Relaxed structures: Pm-3n V3Sb(100) on Ccce AuSn4(001)

5 cells of V3Sb(100) on 3 of AuSn4(001), with [011] along [1-10]; the film is strained by +0.2% and −3.8% in the plane and +1.1% along its normal. The learned potential PET-MAD placed the film on the substrate, for up to three pairs of terminations. DFT then relaxed up to 6 Å on each side of the interface, with the rest of the substrate held and the rest of the film rigid, and the same atoms of each slab alone.

The interface (12 Au, 25 Sb, 48 Sn and 75 V atoms), relaxed in r2SCAN+rVV10:
160
Lattice="-3.2663 5.9015 0 -16.3315 -5.9015 0 0 0 38.4" pbc="T T F"
Sn -18.333 -1.388 7.085
Sn -11.8 -1.388 7.085
Sn -5.267 -1.388 7.085
Sn -14.314 1.385 7.076
Sn -7.781 1.385 7.076
Sn -1.249 1.385 7.076
Au -16.327 0.008 8.297
Au -9.794 0.008 8.297
Au -3.262 0.008 8.297
Sn -15.309 -4.345 8.992
Sn -14.082 -1.548 8.991
Sn -7.549 -1.548 8.991
Sn -12.042 1.556 8.992
Sn -5.51 1.556 8.992
Sn -4.283 4.354 8.991
Sn -17.505 -1.573 10.252
Sn -10.972 -1.573 10.252
Sn -4.44 -1.573 10.252
Sn -15.156 1.577 10.26
Sn -8.623 1.577 10.26
Sn -2.091 1.577 10.26
Au -13.065 0.001 11.275
Au -6.533 0.001 11.275
Au 0 0.001 11.275
Sn -14.134 -4.356 12.343
Sn -15.263 -1.545 12.343
Sn -8.73 -1.545 12.343
Sn -10.867 1.545 12.343
Sn -4.335 1.545 12.343
Sn -5.464 4.356 12.343
Sn -18.529 -1.545 13.44
Sn -11.997 -1.545 13.44
Sn -5.464 -1.545 13.44
Sn -14.134 1.545 13.44
Sn -7.601 1.545 13.44
Sn -1.068 1.545 13.44
Au -16.333 -0.04 14.441
Au -9.816 0.05 14.355
Au -3.222 0.046 14.495
Sn -5.366 1.714 15.348
Sn -4.343 4.423 15.476
Sn -15.386 -4.609 15.591
Sn -12.007 1.072 15.67
Sn -14.127 -1.183 15.918
Sn -8.973 -1.873 16.014
Sn -5.984 -1.97 16.31
Sn -12.558 -3.856 16.438
Sn -16.893 -2.119 16.977
Sn -3.385 0.051 17.305
Au -19.145 -0.629 17.597
Au -6.205 0.521 17.606
Sn -9.464 1.863 18.434
Sn -10.586 -2.51 18.454
Sn -12.411 -0.06 18.665
Sn -6.606 3.131 18.691
Sn -7.833 -1.358 18.822
Au -15.014 -1.001 18.79
Sn -17.111 0.888 18.816
Sn -3.683 2.865 18.762
Sn -0.842 1.466 18.855
V -17.637 -1.781 19.916
V -13.053 -2.596 20.036
V -2.596 -0.405 20.033
V -7.312 0.909 20.12
V -11.789 2.145 20.093
Sb -5.001 -0.058 21.146
V -14.922 -5.077 21.34
Sb -10.921 -3.661 21.306
Sb -15.448 -2.457 21.302
V -11.439 -0.959 21.313
V -13.612 -0.397 21.292
V -16.003 0.222 21.317
V -3.103 1.975 21.344
V -5.478 2.642 21.304
V -7.739 3.144 21.291
Sb -3.64 4.689 21.294
V -6.863 -2.101 21.367
V -9.057 -1.555 21.377
Sb -9.633 1.089 21.368
V -0.939 1.446 21.499
V -13.165 -2.978 22.53
V -17.708 -1.803 22.518
V -2.703 -0.594 22.507
V -7.262 0.569 22.545
V -11.882 1.77 22.563
V -4.673 1.11 23.725
V -15.781 -3.521 23.818
V -10.55 -2.426 23.77
Sb -7.933 -1.783 23.829
V -15.117 -1.247 23.767
V -5.316 -1.145 23.758
Sb -12.513 -0.615 23.797
V -9.91 0.008 23.836
Sb -17.083 0.563 23.801
V -14.479 1.19 23.813
V -9.233 2.314 23.791
Sb -6.623 2.943 23.779
V -4.019 3.566 23.783
V -3.362 5.842 23.786
Sb -2.071 1.754 23.852
V -13.161 -2.972 24.997
V -17.728 -1.785 24.998
V -2.708 -0.621 24.999
V -7.276 0.594 24.994
V -11.853 1.749 25.003
V -14.951 -5.039 26.263
Sb -10.871 -3.552 26.264
Sb -15.444 -2.372 26.264
V -6.791 -2.065 26.263
V -9.072 -1.498 26.263
V -11.364 -0.885 26.263
V -13.645 -0.318 26.263
Sb -4.992 -0.011 26.264
V -15.937 0.295 26.263
Sb -9.565 1.169 26.264
V -0.912 1.476 26.263
V -3.192 2.043 26.263
V -5.485 2.656 26.263
V -7.765 3.223 26.263
Sb -3.685 4.71 26.264
V -13.158 -2.964 27.546
V -17.731 -1.783 27.546
V -2.706 -0.603 27.546
V -7.279 0.577 27.546
V -11.852 1.757 27.546
Sb -7.933 -1.783 28.638
Sb -12.506 -0.603 28.638
Sb -17.079 0.577 28.638
Sb -2.054 1.758 28.638
Sb -6.627 2.938 28.638
V -15.774 -3.502 28.79
V -10.548 -2.422 28.795
V -15.121 -1.242 28.795
V -5.322 -1.142 28.79
V -9.894 0.039 28.79
V -4.669 1.119 28.795
V -14.467 1.219 28.79
V -9.242 2.299 28.795
V -4.015 3.579 28.79
V -3.362 5.84 28.795
V -13.163 -2.961 29.989
V -17.736 -1.78 29.989
V -2.711 -0.6 29.989
V -7.284 0.58 29.989
V -11.857 1.76 29.989
V -14.767 -5.078 31.089
V -6.988 -2.033 31.093
V -8.888 -1.537 31.089
V -11.561 -0.853 31.093
V -13.461 -0.357 31.089
V -16.134 0.328 31.093
V -1.109 1.508 31.093
V -3.009 2.004 31.089
V -5.682 2.688 31.093
V -7.581 3.184 31.089
Sb -10.88 -3.554 31.405
Sb -15.453 -2.373 31.405
Sb -5.001 -0.013 31.405
Sb -9.574 1.167 31.405
Sb -3.695 4.708 31.405

The strained slab of Pm-3n V3Sb(100) alone (25 Sb and 75 V atoms), relaxed in r2SCAN+rVV10:
100
Lattice="-3.2663 5.9015 0 -16.3315 -5.9015 0 0 0 25.6" pbc="T T F"
V -13.48 -3.99 7.114
V -17.467 -0.749 7.127
V -6.956 1.608 7.115
V -6.234 4.272 7.126
V -11.849 1.77 7.239
Sb -15.464 -2.349 8.036
Sb -4.97 -0.03 8.037
Sb -3.685 4.712 8.028
Sb -10.955 -3.477 8.098
Sb -9.482 1.1 8.1
V -6.956 -2.115 8.326
V -13.475 -0.261 8.322
V -8.994 -1.609 8.394
V -11.448 -0.765 8.394
V -1.113 1.523 8.367
V -2.991 2 8.367
V -15.034 -4.997 8.516
V -15.865 0.28 8.52
V -5.402 2.619 8.516
V -7.832 3.243 8.519
V -13.198 -2.928 9.467
V -17.737 -1.746 9.485
V -2.696 -0.63 9.485
V -7.237 0.549 9.466
V -11.851 1.765 9.508
V -15.776 -3.459 10.725
V -10.534 -2.425 10.728
V -15.138 -1.256 10.734
V -5.297 -1.121 10.734
V -9.902 0.049 10.729
V -4.658 1.084 10.726
V -14.457 1.248 10.736
V -9.246 2.279 10.736
V -4 3.611 10.726
V -3.369 5.816 10.726
Sb -7.921 -1.777 10.838
Sb -12.515 -0.597 10.836
Sb -17.081 0.604 10.853
Sb -2.052 1.763 10.862
Sb -6.62 2.921 10.853
V -13.162 -2.951 11.994
V -17.727 -1.757 11.987
V -2.709 -0.619 11.987
V -7.275 0.576 11.995
V -11.851 1.763 12.003
V -14.951 -5.035 13.257
Sb -10.871 -3.548 13.258
Sb -15.444 -2.367 13.258
V -6.791 -2.061 13.257
V -9.072 -1.494 13.257
V -11.364 -0.881 13.257
V -13.645 -0.313 13.257
Sb -4.992 -0.007 13.258
V -15.937 0.3 13.257
Sb -9.565 1.173 13.258
V -0.912 1.48 13.257
V -3.193 2.047 13.257
V -5.485 2.66 13.257
V -7.766 3.227 13.257
Sb -3.685 4.714 13.258
V -13.158 -2.959 14.539
V -17.731 -1.779 14.539
V -2.706 -0.599 14.539
V -7.279 0.582 14.539
V -11.852 1.762 14.539
Sb -7.934 -1.779 15.631
Sb -12.506 -0.598 15.631
Sb -17.079 0.582 15.631
Sb -2.054 1.762 15.631
Sb -6.627 2.942 15.631
V -15.774 -3.498 15.784
V -10.548 -2.418 15.788
V -15.121 -1.238 15.788
V -5.322 -1.137 15.784
V -9.895 0.043 15.784
V -4.669 1.123 15.788
V -14.468 1.223 15.784
V -9.242 2.303 15.788
V -4.015 3.584 15.784
V -3.362 5.844 15.788
V -13.164 -2.956 16.983
V -17.736 -1.776 16.983
V -2.712 -0.596 16.983
V -7.284 0.585 16.983
V -11.857 1.765 16.983
V -14.768 -5.074 18.083
V -6.989 -2.029 18.087
V -8.888 -1.533 18.083
V -11.561 -0.848 18.087
V -13.461 -0.352 18.083
V -16.134 0.332 18.087
V -1.109 1.512 18.087
V -3.009 2.008 18.083
V -5.682 2.693 18.087
V -7.582 3.188 18.083
Sb -10.881 -3.549 18.398
Sb -15.453 -2.369 18.398
Sb -5.001 -0.008 18.398
Sb -9.574 1.172 18.398
Sb -3.695 4.713 18.398

The interface (12 Au, 25 Sb, 48 Sn and 75 V atoms), relaxed in r2SCAN+rVV10:
160
Lattice="-3.2663 5.9015 0 -16.3315 -5.9015 0 0 0 38.4" pbc="T T F"
Sn -18.333 -1.388 6.9
Sn -11.8 -1.388 6.9
Sn -5.267 -1.388 6.9
Sn -14.314 1.385 6.891
Sn -7.781 1.385 6.891
Sn -1.249 1.385 6.891
Au -16.327 0.008 8.113
Au -9.794 0.008 8.113
Au -3.262 0.008 8.113
Sn -15.309 -4.345 8.808
Sn -14.082 -1.548 8.807
Sn -7.549 -1.548 8.807
Sn -12.042 1.556 8.808
Sn -5.51 1.556 8.808
Sn -4.283 4.354 8.807
Sn -17.505 -1.573 10.067
Sn -10.972 -1.573 10.067
Sn -4.44 -1.573 10.067
Sn -15.156 1.577 10.075
Sn -8.623 1.577 10.075
Sn -2.091 1.577 10.075
Au -13.065 0.001 11.091
Au -6.533 0.001 11.091
Au 0 0.001 11.091
Sn -14.134 -4.356 12.159
Sn -15.263 -1.545 12.159
Sn -8.73 -1.545 12.159
Sn -10.867 1.545 12.159
Sn -4.335 1.545 12.159
Sn -5.464 4.356 12.159
Sn -18.529 -1.545 13.255
Sn -11.997 -1.545 13.255
Sn -5.464 -1.545 13.255
Sn -14.134 1.545 13.255
Sn -7.601 1.545 13.255
Sn -1.068 1.545 13.255
Au -9.837 0.041 14.241
Au -3.205 0.016 14.291
Au -16.339 -0.009 14.415
Sn -15.166 -4.165 15.244
Sn -5.317 1.698 15.179
Sn -7.787 -1.69 15.256
Sn -14.073 -1.412 15.365
Sn -4.312 4.394 15.469
Sn -11.959 1.38 15.669
Sn -10.748 -1.968 16.138
Sn -7.691 4.141 16.265
Sn -17.619 -1.567 16.594
Sn -1.912 1.284 16.557
Sn -15.487 1.4 16.77
Au -6.644 0.108 16.929
Sn -8.71 1.687 17.993
Sn -15.108 -1.691 18.157
Au -13.316 0.47 18.191
Sn -4.28 0.766 18.189
Au -3.618 5.178 18.162
Sn -14.735 -4.63 18.279
Sn -10.778 -0.453 18.599
Sn -5.819 3.465 18.847
Sn -7.2 -1.48 19.024
Sb -12.334 -2.66 20.514
Sb -16.979 -1.356 20.58
Sb -1.938 0.033 20.62
V -9.069 0.335 20.618
V -8.463 2.872 20.602
V -15.653 -5.466 20.718
V -14.967 -3.148 20.674
V -9.72 -1.978 20.702
V -14.29 -0.76 20.709
V -4.532 -0.731 20.652
V -13.655 1.451 20.682
V -3.966 1.721 20.749
Sb -11.077 2.066 20.692
V -3.296 3.971 20.668
Sb -6.534 1.045 20.803
V -11.738 -0.3 21.749
V -5.818 3.494 21.747
V -7.151 -1.391 21.823
V -16.287 0.963 21.76
V -1.265 2.272 21.786
Sb -15.305 -4.282 23.117
V -11.24 -2.818 23.079
V -13.48 -2.257 23.066
V -15.816 -1.614 23.078
V -18.08 -1.05 23.11
Sb -9.435 -0.755 23.105
V -3.06 0.134 23.128
Sb -13.993 0.413 23.126
V -9.918 1.928 23.133
V -12.198 2.468 23.124
Sb -3.554 2.82 23.133
Sb -8.117 3.975 23.09
V -4.063 5.478 23.093
V -5.339 0.76 23.157
V -7.651 1.298 23.187
V -7.14 -1.34 24.34
V -11.71 -0.17 24.339
V -16.28 1.011 24.333
V -1.267 2.204 24.343
V -5.851 3.387 24.352
V -15.638 -5.441 25.573
V -14.976 -3.144 25.573
Sb -12.367 -2.522 25.572
V -9.759 -1.901 25.573
Sb -16.94 -1.342 25.572
V -4.523 -0.783 25.573
V -14.332 -0.72 25.573
Sb -1.915 -0.161 25.572
V -9.096 0.397 25.573
Sb -6.488 1.019 25.572
V -13.669 1.578 25.573
V -3.879 1.64 25.573
Sb -11.06 2.199 25.572
V -8.452 2.821 25.573
V -3.217 3.938 25.573
V -7.14 -1.342 26.755
V -11.713 -0.161 26.755
V -16.285 1.019 26.755
V -1.26 2.199 26.755
V -5.833 3.379 26.755
Sb -15.305 -4.292 27.988
Sb -9.426 -0.751 27.988
Sb -13.999 0.429 27.988
Sb -3.547 2.79 27.988
Sb -8.119 3.97 27.988
V -11.233 -2.804 28.065
V -13.499 -2.239 28.066
V -15.806 -1.623 28.065
V -18.072 -1.059 28.066
V -3.046 0.122 28.066
V -5.353 0.737 28.065
V -7.619 1.302 28.066
V -9.926 1.918 28.065
V -12.192 2.482 28.066
V -4.047 5.458 28.065
V -7.141 -1.34 29.34
V -11.713 -0.16 29.34
V -16.286 1.02 29.34
V -1.261 2.201 29.34
V -5.834 3.381 29.34
V -15.616 -5.355 30.438
V -15.004 -3.231 30.447
V -9.736 -1.814 30.438
V -4.552 -0.871 30.447
V -14.309 -0.634 30.438
V -9.125 0.309 30.447
V -13.698 1.49 30.447
V -3.857 1.727 30.438
V -8.43 2.907 30.438
V -3.245 3.85 30.447
Sb -12.369 -2.522 30.636
Sb -16.942 -1.341 30.636
Sb -1.917 -0.161 30.636
Sb -6.49 1.019 30.636
Sb -11.062 2.2 30.636
V -7.166 -1.335 31.563
V -11.739 -0.155 31.563
V -16.312 1.026 31.563
V -1.287 2.206 31.563
V -5.859 3.386 31.563

The strained slab of Pm-3n V3Sb(100) alone (25 Sb and 75 V atoms), relaxed in r2SCAN+rVV10:
100
Lattice="-3.2663 5.9015 0 -16.3315 -5.9015 0 0 0 25.6" pbc="T T F"
Sb -12.382 -2.529 7.155
Sb -16.958 -1.351 7.174
Sb -1.931 -0.17 7.169
Sb -6.504 1.013 7.169
Sb -11.073 2.194 7.171
V -15.654 -5.448 7.669
V -14.994 -3.16 7.654
V -9.769 -1.9 7.655
V -14.347 -0.754 7.678
V -4.543 -0.794 7.663
V -9.113 0.39 7.67
V -13.683 1.595 7.678
V -3.892 1.635 7.664
V -8.463 2.821 7.66
V -3.237 3.924 7.66
V -11.728 -0.172 8.548
V -16.303 1.016 8.549
V -7.156 -1.348 8.554
V -1.277 2.191 8.555
V -5.85 3.372 8.552
V -11.243 -2.808 9.859
V -13.522 -2.251 9.858
V -15.816 -1.624 9.865
V -18.098 -1.069 9.862
V -3.071 0.11 9.861
V -5.362 0.733 9.86
V -7.644 1.288 9.862
V -9.934 1.912 9.861
V -12.215 2.467 9.864
V -4.055 5.456 9.861
Sb -15.322 -4.297 9.996
Sb -9.442 -0.762 9.996
Sb -14.015 0.421 9.995
Sb -3.564 2.783 9.995
Sb -8.135 3.961 9.996
V -7.154 -1.349 11.188
V -11.729 -0.168 11.186
V -16.301 1.011 11.185
V -1.278 2.191 11.187
V -5.849 3.372 11.188
V -15.654 -5.449 12.389
V -14.991 -3.151 12.389
Sb -12.383 -2.529 12.388
V -9.774 -1.908 12.389
Sb -16.955 -1.349 12.388
V -4.539 -0.79 12.389
V -14.347 -0.727 12.389
Sb -1.931 -0.169 12.388
V -9.112 0.39 12.389
Sb -6.503 1.012 12.388
V -13.685 1.57 12.389
V -3.895 1.633 12.389
Sb -11.076 2.192 12.388
V -8.468 2.813 12.389
V -3.232 3.931 12.389
V -7.155 -1.349 13.571
V -11.728 -0.169 13.571
V -16.301 1.012 13.571
V -1.276 2.192 13.571
V -5.849 3.372 13.571
Sb -15.321 -4.299 14.803
Sb -9.442 -0.758 14.803
Sb -14.014 0.422 14.803
Sb -3.562 2.783 14.803
Sb -8.135 3.963 14.803
V -11.248 -2.811 14.881
V -13.514 -2.246 14.882
V -15.821 -1.63 14.881
V -18.087 -1.066 14.882
V -3.062 0.115 14.882
V -5.369 0.73 14.881
V -7.635 1.295 14.882
V -9.942 1.91 14.881
V -12.208 2.475 14.882
V -4.063 5.451 14.881
V -7.156 -1.347 16.156
V -11.729 -0.167 16.156
V -16.302 1.013 16.156
V -1.277 2.194 16.156
V -5.85 3.374 16.156
V -15.631 -5.362 17.254
V -15.02 -3.239 17.263
V -9.752 -1.821 17.254
V -4.568 -0.878 17.263
V -14.325 -0.641 17.254
V -9.14 0.302 17.263
V -13.713 1.483 17.263
V -3.873 1.72 17.254
V -8.445 2.9 17.254
V -3.261 3.843 17.263
Sb -12.385 -2.529 17.452
Sb -16.957 -1.348 17.452
Sb -1.932 -0.168 17.452
Sb -6.505 1.012 17.452
Sb -11.078 2.192 17.452
V -7.182 -1.342 18.379
V -11.754 -0.162 18.379
V -16.327 1.019 18.379
V -1.302 2.199 18.379
V -5.875 3.379 18.379
